Relaxed crystal structures

SrBe4ZrO7 (P63mc), relaxed in r2SCAN:
{"group": "P6_3mc", "cell": {"a": 5.567, "c": 9.103}, "sites": [["Zr", "2b", "1/3", "2/3", 0], ["Sr", "2b", "1/3", "2/3", 0.6259], ["Be", "2a", 0, 0, 0.0665], ["Be", "6c", 0.1659, 0.8341, 0.3123], ["O", "2a", 0, 0, 0.3808], ["O", "6c", 0.4914, 0.5086, 0.3661], ["O", "6c", 0.1569, 0.8431, 0.1325]]}

Cu2MgZrO4 (C2/m), relaxed in r2SCAN:
{"group": "C2/m", "cell": {"a": 11.555, "b": 3.233, "c": 5.481, "beta": 99.67}, "sites": [["Zr", "2a", 0, 0, 0], ["Mg", "2d", 0, 0.5, 0.5], ["Cu", "4i", 0.247, 0, 0.7535], ["O", "4i", 0.0877, 0, 0.6989], ["O", "4i", 0.4082, 0, 0.8052]]}

ZrTaSiBO8 (I-4m2), relaxed in r2SCAN:
{"group": "I-4m2", "cell": {"a": 6.415, "c": 5.759}, "sites": [["Zr", "2a", 0, 0, 0], ["B", "2b", 0, 0, 0.5], ["Ta", "2c", 0, 0.5, 0.25], ["Si", "2d", 0, 0.5, 0.75], ["O", "8i", 0.1815, 0, 0.6671], ["O", "8i", 0.3189, 0, 0.0593]]}
